Relaxed structures from a DFT study of gaseous OiPr; name: isopropoxyl radical

They can include metastable forms and fragments. An ion may have rearranged or come apart. Learned potentials proposed many of the starting structures.

The neutral form of the molecule with SMILES CC(C)[O] (3 C, 7 H and 1 O atoms, doublet), relaxed in ωB97X-D3(BJ):
11
pbc="F F F"
C 1.268 -0.237 0.169
C 0.039 0.516 -0.332
C -1.271 -0.208 0.054
O -0.079 1.767 0.224
H 1.213 -0.367 1.252
H 2.177 0.32 -0.067
H 1.334 -1.22 -0.305
H 0.052 0.598 -1.432
H -1.343 -0.293 1.14
H -2.138 0.334 -0.323
H -1.253 -1.209 -0.382

The cation of the molecule with SMILES CC(C)[O] (3 C, 7 H and 1 O atoms, charge +1, singlet), relaxed in ωB97X-D3(BJ):
11
pbc="F F F"
C 1.305 -0.431 0.283
C 0.112 0.289 -0.183
C -1.255 -0.171 0.118
O 0.325 1.344 -0.864
H 1.133 -0.856 1.273
H 2.194 0.197 0.252
H 1.442 -1.278 -0.405
H -0.485 1.781 -1.185
H -1.453 0.098 1.165
H -2.013 0.288 -0.518
H -1.305 -1.26 0.063

The anion of the molecule with SMILES CC(C)[O] (3 C, 7 H and 1 O atoms, charge -1, singlet), relaxed in ωB97X-D3(BJ):
11
pbc="F F F"
C 1.248 -0.239 0.173
C 0.018 0.591 -0.292
C -1.261 -0.229 0.035
O -0.006 1.824 0.23
H 1.215 -0.344 1.265
H 2.162 0.305 -0.085
H 1.288 -1.241 -0.282
H 0.081 0.577 -1.425
H -1.349 -0.334 1.124
H -2.137 0.322 -0.321
H -1.259 -1.232 -0.422
